Relaxed surfaces of LiTaO2 (R-3m)

Miller indices refer to the conventional cell with roughly a = 2.9 Å, c = 31.9 Å. A slab's termination, or an adsorbate's site, needn't be the most stable one. Unless it was free, the lattice is the bulk crystal's, which may come from another functional.

A (10-14) slab (10 Li, 20 O and 10 Ta atoms), relaxed in r2SCAN with the first 14 atoms held:
40
Lattice="2.8813 0 0 0 11.1688 0 0 0 26.0428" pbc="T T F"
O 0 6.39 11.027
O 0 0.73 11.051
Ta 1.441 2.254 11.447
Ta 0 8.172 12.214
O 1.441 4.036 12.633
O 1.441 9.695 12.61
Li 0 0 13.021
Li 0 5.584 13.021
O 1.441 1.474 13.433
O 1.441 7.133 13.41
Ta 0 2.997 13.829
Ta 1.441 8.915 14.596
O 0 4.779 15.015
O 0 10.438 14.992
Ta 0 6.835 7.451
O 1.441 8.296 7.844
O 1.441 2.581 8.052
Li 0 3.967 8.259
Li 0 9.846 8.336
O 1.441 5.683 8.483
O 1.441 0.029 8.709
Ta 0 1.507 9.047
Ta 1.441 7.44 9.825
O 0 8.937 10.238
O 0 3.282 10.28
Li 1.441 10.48 10.621
Li 1.441 4.812 10.667
Li 1.441 0.688 15.422
Li 1.441 6.357 15.376
O 0 2.232 15.805
O 0 7.887 15.762
Ta 1.441 3.729 16.218
Ta 0 9.662 16.996
O 1.441 11.14 17.334
O 1.441 5.486 17.56
Li 0 1.322 17.707
Li 0 7.202 17.783
O 1.441 8.588 17.991
O 1.441 2.873 18.199
Ta 0 4.334 18.592

A (0001) slab (4 Li, 8 O and 4 Ta atoms), relaxed in r2SCAN:
16
Lattice="2.8813 0 0 0 4.9906 0 0 0 25.5617" pbc="T T F"
Li 0 0.019 7.742
O 0 1.603 8.846
O 1.441 4.219 8.814
Ta 1.441 2.487 10.109
Ta 0 0.002 10.203
O 0 1.681 11.486
O 1.441 4.138 11.499
Li 1.441 0.832 12.781
Li 0 3.327 12.781
O 1.441 2.516 14.063
O 0 4.973 14.076
Ta 0 1.662 15.359
Ta 1.441 4.167 15.453
O 0 0.061 16.716
O 1.441 2.435 16.748
Li 0 1.644 17.82

A (01-12) slab (20 Li, 40 O and 20 Ta atoms), relaxed in r2SCAN with the first 32 atoms held:
80
Lattice="5.7626 0 0 0 10.7907 0 0 0 27.2273" pbc="T T F"
O 0 3.408 11.349
O 2.881 3.408 11.349
O 1.441 8.881 11.361
O 4.322 8.881 11.361
Ta 1.441 1.948 11.963
Ta 4.322 1.948 11.963
Li 1.441 4.626 12.381
Li 4.322 4.626 12.381
Li 0 10.021 12.381
Li 2.881 10.021 12.381
Ta 1.441 7.304 12.799
Ta 4.322 7.304 12.799
O 1.441 0.371 13.401
O 4.322 0.371 13.401
O 0 5.844 13.413
O 2.881 5.844 13.413
O 1.441 3.023 13.815
O 4.322 3.023 13.815
O 0 8.496 13.827
O 2.881 8.496 13.827
Ta 0 1.563 14.429
Ta 2.881 1.563 14.429
Li 0 4.241 14.846
Li 2.881 4.241 14.846
Li 1.441 9.637 14.846
Li 4.322 9.637 14.846
Ta 0 6.919 15.264
Ta 2.881 6.919 15.264
O 1.441 5.459 15.878
O 4.322 5.459 15.878
O 0 10.777 15.866
O 2.881 10.777 15.866
Li 5.748 0.252 7.727
Li 1.409 5.267 7.927
Ta 1.466 8.136 7.903
Ta 4.3 8.063 7.909
O 0.052 6.661 8.403
O 2.832 6.668 8.397
O 1.392 1.23 8.533
O 4.362 1.213 8.556
O 2.905 9.253 8.856
O 5.754 9.323 8.863
O 1.448 3.808 8.996
O 4.309 3.768 9.034
Ta 2.886 2.344 9.451
Ta 5.755 2.384 9.493
Li 1.477 10.538 9.843
Li 4.281 10.517 9.842
Li 2.966 4.931 9.921
Li 5.609 4.983 9.892
Ta 0.006 7.718 10.31
Ta 2.88 7.696 10.35
O 0.002 0.791 10.936
O 2.879 0.779 10.918
O 1.442 6.274 10.935
O 4.323 6.257 10.928
O 0.002 2.593 16.292
O 2.882 2.61 16.299
O 1.438 8.088 16.309
O 4.324 8.077 16.291
Ta 4.328 1.15 16.917
Ta 1.439 1.171 16.877
Li 1.524 3.936 17.306
Li 4.169 3.884 17.336
Li 0.037 9.119 17.386
Li 2.841 9.142 17.385
Ta 4.314 6.484 17.734
Ta 1.446 6.523 17.776
O 0.007 5.06 18.231
O 2.868 5.099 18.194
O 4.314 10.335 18.365
O 1.465 10.406 18.373
O 5.713 7.637 18.694
O 2.921 7.654 18.671
O 1.391 2.2 18.829
O 4.374 2.207 18.823
Ta 0.026 0.733 19.324
Ta 2.859 0.805 19.319
Li 5.732 3.6 19.3
Li 4.307 8.615 19.5

A (01-18) slab (10 Li, 20 O and 10 Ta atoms), relaxed in r2SCAN:
40
Lattice="2.8813 0 0 0 12.5678 0 0 0 24.83" pbc="T T F"
Ta 1.441 1.696 7.512
O 0 6.736 7.54
O 0 0.195 7.6
Li 0 4.954 8.124
Li 0 10.776 8.41
O 0 2.603 8.779
Ta 1.441 7.422 8.761
O 0 8.949 8.911
O 1.441 5.348 9.457
Ta 0 0.59 9.685
O 1.441 11.585 9.718
Li 1.441 3.345 10.212
Li 1.441 9.554 10.359
Ta 0 6.025 10.883
O 1.441 7.588 10.921
O 1.441 1.323 11.063
O 0 3.981 11.589
O 0 10.3 11.823
Ta 1.441 11.872 11.837
Li 0 1.999 12.415
Li 0 8.282 12.415
Ta 1.441 4.692 12.993
O 0 6.264 13.007
O 0 0.016 13.241
O 1.441 2.674 13.767
O 1.441 8.977 13.909
Ta 0 10.54 13.947
Li 1.441 7.011 14.471
Li 1.441 0.652 14.618
Ta 0 3.407 15.145
O 1.441 4.979 15.112
O 1.441 11.216 15.373
O 0 7.616 15.919
O 0 1.394 16.051
Ta 1.441 9.143 16.069
Li 0 5.789 16.42
Li 0 11.611 16.706
O 0 3.802 17.23
Ta 1.441 2.301 17.318
O 0 9.829 17.29

A (0001) slab (4 Li, 8 O and 4 Ta atoms), relaxed in r2SCAN:
16
Lattice="2.8813 0 0 0 4.9906 0 0 0 25.5617" pbc="T T F"
Li 0 0.031 7.831
O 1.441 4.195 8.704
O 0 1.635 8.776
Ta 0 3.316 10.045
Ta 1.441 0.84 10.091
O 0 1.672 11.428
O 1.441 4.147 11.403
Li 1.441 0.832 12.781
Li 0 3.327 12.781
O 0 4.982 14.134
O 1.441 2.507 14.159
Ta 1.441 0.823 15.471
Ta 0 3.338 15.517
O 0 0.028 16.786
O 1.441 2.459 16.857
Li 0 1.633 17.73

A (1 0 -1 10) slab (24 Li, 48 O and 24 Ta atoms), relaxed in r2SCAN:
96
Lattice="5.7626 0 0 0 13.5224 0 0 0 26.7045" pbc="T T F"
Li 1.443 6.063 6.866
O 1.399 11.956 7.457
O 4.357 11.959 7.468
Li 0.003 13.247 7.477
Ta 5.748 10.432 7.655
Ta 2.891 10.506 7.658
O 0.052 5.215 7.76
O 2.83 5.215 7.762
Ta 4.323 4.705 9.048
O 4.307 9.792 9.04
Ta 1.44 4.655 9.124
O 1.447 9.816 9.091
O 2.892 3.161 9.323
O 5.753 3.153 9.312
O 5.759 13.516 9.446
Li 1.481 1.761 9.503
Li 4.296 1.789 9.505
Li 0.006 8.236 9.525
Li 2.874 8.239 9.496
O 2.879 13.505 9.526
Ta 1.447 11.946 9.622
Ta 4.31 11.966 9.638
O 1.44 6.731 9.709
O 4.323 6.731 9.702
Ta 2.884 6.174 11.14
Ta 5.76 6.172 11.142
O 2.882 11.386 11.114
O 5.756 11.39 11.102
O 4.322 4.624 11.239
Li 5.751 3.135 11.338
O 1.441 4.624 11.276
Li 2.894 3.145 11.35
Li 1.439 9.833 11.4
Li 4.32 9.852 11.446
O 1.439 1.51 11.469
O 4.321 1.511 11.471
O 2.882 8.28 11.621
O 5.761 8.28 11.619
Ta 2.88 13.475 11.629
Ta 5.762 13.48 11.616
Ta 1.44 7.717 13.107
Ta 4.322 7.716 13.106
O 1.435 12.914 13.106
O 4.325 12.915 13.109
O 2.884 6.152 13.278
O 5.76 6.151 13.28
O 2.884 3.058 13.426
O 5.76 3.058 13.424
Li 1.439 4.605 13.352
Li 4.324 4.605 13.352
Li 0.006 11.366 13.352
Li 2.868 11.366 13.352
Ta 1.44 1.492 13.597
Ta 4.322 1.493 13.598
O 1.435 9.818 13.598
O 4.325 9.816 13.596
O 2.882 0.929 15.084
O 5.761 0.929 15.085
Ta 2.88 9.256 15.076
Ta 5.762 9.252 15.089
O 1.439 7.699 15.236
O 4.321 7.698 15.233
Li 1.439 12.898 15.305
Li 4.32 12.879 15.258
O 1.441 4.586 15.428
Li 2.894 6.064 15.354
Li 5.751 6.074 15.366
O 4.322 4.585 15.466
Ta 2.884 3.035 15.564
Ta 5.76 3.038 15.563
O 2.882 11.345 15.59
O 5.756 11.342 15.602
O 1.44 2.479 16.995
O 4.323 2.478 17.003
Ta 1.447 10.786 17.083
Ta 4.31 10.766 17.067
Li 0.006 0.973 17.179
Li 2.874 0.97 17.208
Li 1.481 7.449 17.202
Li 4.296 7.42 17.2
O 2.879 9.226 17.179
O 5.759 9.216 17.259
O 2.892 6.048 17.382
O 5.753 6.056 17.393
Ta 1.44 4.554 17.581
O 1.447 12.915 17.613
Ta 4.323 4.504 17.656
O 4.307 12.939 17.664
O 0.052 3.995 18.944
O 2.83 3.995 18.943
Ta 2.891 12.225 19.046
Ta 5.748 12.3 19.05
Li 0.003 9.484 19.228
O 1.399 10.775 19.247
O 4.357 10.773 19.236
Li 1.443 3.146 19.839

A (1 1 -2 18) slab (20 Li, 40 O and 20 Ta atoms), relaxed in r2SCAN:
80
Lattice="4.9906 0 0 1.6635 13.7255 0 0 0 26.0343" pbc="T T F"
Ta 3.55 0.68 7.454
O 3.432 5.837 7.788
O 4.22 12.632 7.752
Li 4.255 4.001 8.028
Li 5.146 10.52 8.052
O 4.794 1.915 8.215
O 5.503 8.646 8.298
Ta 2.512 13.56 8.519
Ta 4.871 6.843 8.634
O 0.818 4.926 8.769
O 1.666 11.687 8.855
Li 1.503 2.774 9.106
Li 2.161 9.181 9.131
O 2.464 0.915 9.316
O 3.337 7.719 9.6
Ta 2.509 5.819 9.655
Ta 4.999 12.726 9.701
O 3.305 3.862 9.864
O 4.198 10.789 9.992
Li 4.1 1.95 10.16
Li 4.77 8.913 10.219
O 0.032 0.038 10.485
O 0.843 6.839 10.512
Ta 4.977 4.89 10.754
Ta 2.516 11.795 10.802
O 0.809 2.924 10.979
O 1.673 9.859 11.109
Li 1.633 1.001 11.335
Li 2.487 7.867 11.428
O 3.307 5.892 11.637
O 4.168 12.857 11.649
Ta 2.473 3.949 11.844
Ta 5.013 10.919 11.955
O 3.308 2.002 12.11
O 4.176 8.974 12.233
Li 4.983 7.027 12.443
Li 4.16 0.118 12.453
O 0.815 4.994 12.711
O 1.686 11.957 12.776
Ta 4.973 3.037 12.963
Ta 2.513 10.013 13.072
O 0.809 1.093 13.258
O 1.68 8.057 13.323
Li 2.503 6.024 13.591
Li 3.326 12.932 13.582
O 3.31 4.076 13.801
O 4.178 11.049 13.924
Ta 2.473 2.132 14.079
Ta 5.013 9.101 14.19
O 3.318 0.193 14.385
O 4.179 7.158 14.397
Li 4.998 5.184 14.607
Li 5.853 12.05 14.699
O 0.823 3.192 14.925
O 1.687 10.127 15.055
Ta 4.97 1.256 15.232
Ta 2.509 8.161 15.28
O 1.652 6.212 15.523
O 2.464 13.013 15.55
Li 2.716 4.137 15.815
Li 3.386 11.101 15.874
O 3.288 2.262 16.042
O 4.181 9.189 16.171
Ta 2.487 0.325 16.333
O 4.149 5.332 16.435
Ta 4.976 7.232 16.38
O 5.022 12.136 16.718
Li 5.325 3.869 16.903
Li 5.983 10.277 16.929
O 0.829 1.364 17.179
O 1.677 8.125 17.265
Ta 2.615 6.207 17.401
Ta 1.646 13.216 17.515
O 1.983 4.405 17.736
O 2.692 11.136 17.819
Li 2.34 2.531 17.983
Li 3.231 9.05 18.006
O 4.054 7.213 18.247
O 3.266 0.419 18.282
Ta 3.936 12.371 18.581

A (0 2 -2 13) slab (20 Li, 40 O and 20 Ta atoms), relaxed in r2SCAN with the first 31 atoms held:
80
Lattice="2.8813 0 0 1.4407 23.9083 0 0 0 26.7206" pbc="T T F"
Ta 2.881 1.905 11.248
O 1.441 0.327 11.38
O 1.441 15.239 11.481
Li 1.441 4.619 11.691
O 2.881 17.906 11.901
O 1.441 8.91 12.002
Ta 2.881 7.332 12.135
Li 2.881 22.268 12.248
Ta 1.441 13.295 12.361
O 2.881 11.717 12.493
O 1.441 2.721 12.594
Li 2.881 16.009 12.804
O 2.881 5.388 13.014
O 2.881 20.3 13.115
Ta 1.441 18.722 13.247
Li 2.881 9.749 13.36
Ta 1.441 0.777 13.473
O 1.441 23.107 13.606
O 2.881 14.111 13.707
Li 2.881 3.49 13.917
O 1.441 16.778 14.127
O 2.881 7.782 14.228
Ta 1.441 6.204 14.36
Li 1.441 21.139 14.473
Ta 2.881 12.167 14.586
O 1.441 10.588 14.718
O 2.881 1.592 14.82
Li 1.441 14.88 15.029
O 1.441 4.259 15.239
O 1.441 19.172 15.34
Ta 2.881 17.593 15.473
O 2.881 20.209 7.624
Ta 1.441 15.359 7.893
O 2.881 13.878 8.09
Li 1.441 0.365 8.31
Li 2.881 18.482 8.389
O 2.881 7.754 8.727
Ta 1.441 21.004 8.776
O 2.881 22.54 8.801
O 2.881 1.49 9.008
Ta 1.441 3.076 9.062
O 2.881 16.363 9.092
Li 2.881 11.855 9.183
Li 2.881 6.022 9.441
O 1.441 19.039 9.675
Ta 1.441 8.539 9.877
O 2.881 10.077 9.871
Ta 2.881 14.413 10.135
Li 1.441 23.231 10.208
O 1.441 12.838 10.283
O 2.881 3.895 10.384
Li 1.441 17.164 10.561
O 1.441 6.554 10.77
O 1.441 21.416 10.911
Ta 2.881 19.855 11.029
Li 1.441 10.809 11.229
Li 1.441 8.688 15.499
Ta 1.441 23.58 15.701
O 1.441 12.953 15.946
O 2.881 22.078 15.86
Li 1.441 2.354 16.156
O 1.441 6.669 16.431
O 2.881 15.591 16.419
Ta 2.881 5.097 16.587
Ta 1.441 10.966 16.845
O 2.881 9.429 16.858
O 1.441 0.515 17.024
Li 2.881 13.48 17.238
Li 2.881 19.847 17.407
Li 2.881 7.647 17.553
O 2.881 17.947 17.597
O 2.881 3.161 17.656
Ta 1.441 16.481 17.673
O 2.881 11.764 17.989
O 1.441 21.002 18.046
Ta 2.881 22.459 17.998
Li 2.881 1.101 18.293
O 2.881 5.665 18.623
Ta 1.441 4.185 18.84
O 1.441 23.313 19.091

A (02-21) slab (36 Li, 72 O and 36 Ta atoms), relaxed in r2SCAN with the first 54 atoms held:
144
Lattice="5.7626 0 0 -1.4407 21.3396 0 0 0 26.1203" pbc="T T F"
Ta 1.441 2.456 11.084
Ta 4.322 2.456 11.084
Li 1.441 5.165 11.19
Li 4.322 5.165 11.19
Ta 1.441 7.873 11.296
Ta 4.322 7.873 11.296
O 1.441 11.775 11.448
O 4.322 11.775 11.448
O 1.441 14.457 11.553
O 4.322 14.457 11.553
Li 1.441 21.145 11.813
Li 4.322 21.145 11.813
O 0 6.494 12.074
O 2.881 6.494 12.074
O 0 9.176 12.179
O 2.881 9.176 12.179
Ta 0 13.078 12.331
Ta 2.881 13.078 12.331
Li 0 15.786 12.437
Li 2.881 15.786 12.437
Ta 0 18.494 12.542
Ta 2.881 18.494 12.542
O 1.441 1.056 12.695
O 4.322 1.056 12.695
O 1.441 3.738 12.799
O 4.322 3.738 12.799
Li 1.441 10.427 13.06
Li 4.322 10.427 13.06
O 1.441 17.115 13.321
O 4.322 17.115 13.321
O 1.441 19.797 13.426
O 4.322 19.797 13.426
Ta 0 2.359 13.578
Ta 2.881 2.359 13.578
Li 0 5.067 13.684
Li 2.881 5.067 13.684
Ta 0 7.776 13.789
Ta 2.881 7.776 13.789
O 0 11.677 13.941
O 2.881 11.677 13.941
O 0 14.36 14.046
O 2.881 14.36 14.046
Li 0 21.048 14.307
Li 2.881 21.048 14.307
O 1.441 6.397 14.568
O 4.322 6.397 14.568
O 1.441 9.079 14.672
O 4.322 9.079 14.672
Ta 1.441 12.98 14.825
Ta 4.322 12.98 14.825
Li 1.441 15.689 14.93
Li 4.322 15.689 14.93
Ta 1.441 18.397 15.036
Ta 4.322 18.397 15.036
Ta 0 18.73 7.591
Ta 2.881 18.658 7.602
O 1.44 1.429 7.793
O 4.322 1.435 7.787
Li 0.001 15.906 7.938
O 1.44 3.956 8.01
O 4.322 3.959 8.011
O 1.389 17.32 8.259
O 4.374 17.32 8.259
Li 1.439 10.802 8.35
Li 4.324 10.802 8.351
O 1.458 19.964 8.403
O 4.304 19.964 8.403
Ta 0 2.593 8.521
Ta 2.882 2.593 8.521
Li -0.001 5.163 8.718
Li 2.881 5.163 8.717
Ta 0 8.063 8.839
Ta 2.881 8.064 8.839
Li 4.322 0.011 9.035
O 0 11.915 8.986
O 2.881 11.901 9.007
Li 1.441 0.028 9.074
O 0 14.546 9.165
O 2.881 14.516 9.212
O 1.441 6.634 9.466
O 4.322 6.634 9.466
O 1.44 9.354 9.727
O 4.323 9.354 9.727
Ta 1.446 13.192 9.826
Ta 4.316 13.192 9.826
Li 1.564 15.847 9.934
Li 4.198 15.847 9.933
Ta 1.437 18.593 10.043
Ta 4.326 18.593 10.043
O 0 1.199 10.187
O 2.881 1.199 10.187
O 0 3.819 10.345
O 2.881 3.819 10.345
Li 0 10.566 10.616
Li 2.881 10.562 10.618
O 0 17.238 10.814
O 2.881 17.219 10.809
O 0 19.873 10.92
O 2.881 19.863 10.92
O 0 0.99 15.201
O 2.881 0.981 15.2
O 0 3.634 15.312
O 2.881 3.615 15.306
Li 0 10.291 15.503
Li 2.881 10.287 15.505
O 0 17.035 15.775
O 2.881 17.035 15.775
O 0 19.654 15.933
O 2.881 19.654 15.933
Ta 1.444 2.26 16.078
Ta 4.318 2.26 16.078
Li 1.317 5.007 16.186
Li 4.446 5.007 16.188
Ta 1.435 7.661 16.294
Ta 4.328 7.661 16.294
O 1.442 11.499 16.393
O 4.321 11.499 16.393
O 1.441 14.219 16.655
O 4.322 14.219 16.654
O 0 6.337 16.908
O 2.881 6.307 16.956
Li 1.44 20.825 17.046
O 2.881 8.938 17.134
O 0 8.953 17.113
Li 4.322 20.842 17.086
Ta 0 12.79 17.282
Ta 2.881 12.79 17.282
Li 0 15.69 17.403
Li 2.882 15.69 17.403
Ta 0 18.26 17.599
Ta 2.882 18.26 17.599
O 1.423 0.89 17.717
O 4.34 0.89 17.717
Li 1.443 10.052 17.77
Li 4.32 10.051 17.769
O 1.492 3.533 17.861
O 4.27 3.533 17.861
O 1.441 16.897 18.111
O 4.322 16.895 18.11
Li 2.88 4.948 18.182
O 1.441 19.424 18.327
O 4.322 19.418 18.333
Ta 2.881 2.124 18.529
Ta 0 2.196 18.518

A (10-17) slab (10 Li, 20 O and 10 Ta atoms), relaxed in r2SCAN with the first 13 atoms held:
40
Lattice="2.8813 0 0 -1.4407 12.1479 0 0 0 26.2581" pbc="T T F"
Ta 1.441 6.659 11.83
O 0 8.23 11.92
Li 1.441 9.756 12.034
O 0 11.282 12.149
Ta 0 0.705 12.238
O 0 2.686 13.052
Li 1.441 4.28 13.129
O 0 5.875 13.206
Ta 0 7.855 14.02
O 1.441 9.426 14.11
Li 0 10.952 14.224
O 0 0.33 14.339
Ta 1.441 1.901 14.428
Ta 1.441 4.396 7.405
O 0 5.98 7.472
Li 1.441 7.143 7.775
O 0 3.488 8.685
O 0 0.337 8.835
Li 1.441 1.749 8.754
Ta 0 5.478 9.619
O 1.441 7.07 9.701
O 1.441 10.105 9.98
Ta 0 11.641 10.036
Li 0 8.755 10.053
O 1.441 1.475 10.881
Li 0 3.046 10.917
O 1.441 4.674 10.975
O 1.441 3.875 15.321
Li 0 5.481 15.32
O 1.441 7.081 15.365
Ta 1.441 9.077 16.222
O 0 10.583 16.268
Li 1.441 12.032 16.395
O 1.441 1.514 16.49
Ta 0 3.036 16.666
O 0 8.21 17.411
Li 1.441 6.842 17.52
O 0 5.053 17.687
O 0 2.712 18.769
Ta 1.441 4.113 18.875

A (02-21) slab (18 Li, 36 O and 18 Ta atoms), relaxed in r2SCAN with the first 28 atoms held:
72
Lattice="2.8813 0 0 -1.4407 21.3396 0 0 0 26.0147" pbc="T T F"
O 0 19.894 10.932
Ta 1.441 2.456 11.084
Li 1.441 5.165 11.19
Ta 1.441 7.873 11.296
O 1.441 11.775 11.448
O 1.441 14.457 11.553
Li 1.441 21.145 11.813
O 0 6.494 12.074
O 0 9.176 12.179
Ta 0 13.078 12.331
Li 0 15.786 12.437
Ta 0 18.494 12.542
O 1.441 1.056 12.695
O 1.441 3.738 12.799
Li 1.441 10.427 13.06
O 1.441 17.115 13.321
O 1.441 19.797 13.426
Ta 0 2.359 13.578
Li 0 5.067 13.684
Ta 0 7.776 13.789
O 0 11.677 13.941
O 0 14.36 14.046
Li 0 21.048 14.307
O 1.441 6.397 14.568
O 1.441 9.079 14.672
Ta 1.441 12.98 14.825
Li 1.441 15.689 14.93
Ta 1.441 18.397 15.036
Ta 0 18.746 7.576
O 1.441 1.439 7.785
O 1.441 3.96 8.006
Li 0 15.988 8.015
O 1.441 17.283 8.223
Li 1.441 10.786 8.346
O 1.441 19.999 8.426
Ta 0 2.597 8.516
Li 0 5.168 8.723
Ta 0 8.069 8.835
O 0 11.929 8.988
Li 1.441 0.031 9.068
O 0 14.563 9.175
O 1.441 6.638 9.449
O 1.441 9.364 9.726
Ta 1.441 13.193 9.825
Ta 1.441 18.607 10.039
O 0 1.205 10.18
Li 1.441 15.868 10.183
O 0 3.819 10.34
Li 0 10.534 10.63
O 0 17.202 10.812
O 0 0.962 15.187
O 0 3.551 15.322
Li 0 10.253 15.516
O 0 17.031 15.77
O 0 19.647 15.936
Ta 1.441 2.231 16.067
Ta 1.441 7.643 16.29
O 1.441 11.509 16.395
O 1.441 14.217 16.644
Li 1.441 5.05 16.92
O 0 6.354 16.981
O 0 8.959 17.1
Li 1.441 20.811 17.052
Ta 0 12.79 17.279
Li 0 15.68 17.407
Ta 0 18.248 17.599
O 1.441 0.835 17.722
Li 1.441 10.016 17.765
O 1.441 3.412 17.885
O 1.441 16.883 18.105
O 1.441 19.406 18.332
Ta 0 2.092 18.524

A (21-34) slab (22 Li, 44 O and 22 Ta atoms), relaxed in r2SCAN:
88
Lattice="7.6233 0 0 -1.089 10.7356 0 0 0 24.9014" pbc="T T F"
Ta 1.191 8.08 7.522
O 2.581 9.41 7.602
O 7.21 3.932 7.782
O 2.445 6.647 7.809
Li 4.188 10.714 7.842
O 7.035 1.143 7.973
Li 0.974 5.304 8.117
Ta 0.769 2.498 8.198
Ta 6.049 8.102 8.394
O 0.014 9.433 8.591
O 4.461 3.922 8.678
Li 2.82 0.029 8.78
Li 6.049 5.238 8.828
O -0.044 6.771 8.775
O 4.399 1.276 8.935
Ta 5.878 2.621 9.071
Li 3.341 5.394 9.064
Ta 3.335 8.136 9.204
O 4.918 9.512 9.443
O 1.613 4.012 9.533
Li 7.611 0.062 9.596
O 4.929 6.805 9.629
O 1.598 1.379 9.81
Ta 3.238 2.731 9.899
Ta 0.566 8.232 10.232
O 2.215 9.577 10.405
O 6.504 4.108 10.502
Li 4.895 0.166 10.582
O 2.193 6.93 10.65
O 6.507 1.47 10.762
Li 0.646 5.535 10.762
Ta 0.537 2.822 10.948
Ta 5.467 8.305 11.151
O 3.79 4.185 11.433
Li 5.353 5.578 11.42
O -0.53 9.671 11.35
Li 2.192 0.254 11.519
O -0.522 7.01 11.598
O 3.774 1.564 11.669
Ta 5.414 2.902 11.866
Ta 2.74 8.398 12.086
O 4.375 9.747 12.263
O 1.074 4.321 12.379
Li 7.079 0.331 12.451
Li 2.723 5.699 12.451
O 4.371 7.077 12.522
O 1.07 1.652 12.639
Ta 2.705 3.001 12.816
Ta 0.031 8.497 13.036
O 1.672 9.834 13.232
O 5.967 4.389 13.304
Li 4.342 0.409 13.383
Li 0.092 5.82 13.481
O 1.655 7.214 13.469
O 5.975 1.727 13.551
Ta -0.022 3.093 13.751
Ta 4.908 8.576 13.953
Li 4.799 5.864 14.14
O 6.562 9.928 14.139
Li 1.639 0.497 14.319
O 3.252 4.468 14.252
O 6.564 7.291 14.4
O 3.23 1.822 14.497
Ta 4.879 3.167 14.669
Ta 2.207 8.668 15.002
O 3.848 10.02 15.091
Li 6.547 0.6 15.305
O 0.516 4.593 15.272
O 3.832 7.386 15.369
O 0.527 1.887 15.458
Ta 2.11 3.262 15.698
Li 2.104 6.005 15.837
Ta -0.433 8.778 15.831
O 1.046 10.123 15.966
Li 3.714 0.634 16.121
O 5.489 4.627 16.127
Li -0.604 6.16 16.073
O 0.984 7.477 16.223
O 5.432 1.966 16.311
Ta 7.019 3.296 16.508
Ta 4.676 8.901 16.703
Li 4.471 6.095 16.784
O 6.033 10.256 16.928
Li 1.257 0.684 17.059
O 3 4.751 17.092
O 5.859 7.467 17.12
O 2.864 1.988 17.3
Ta 4.255 3.318 17.38
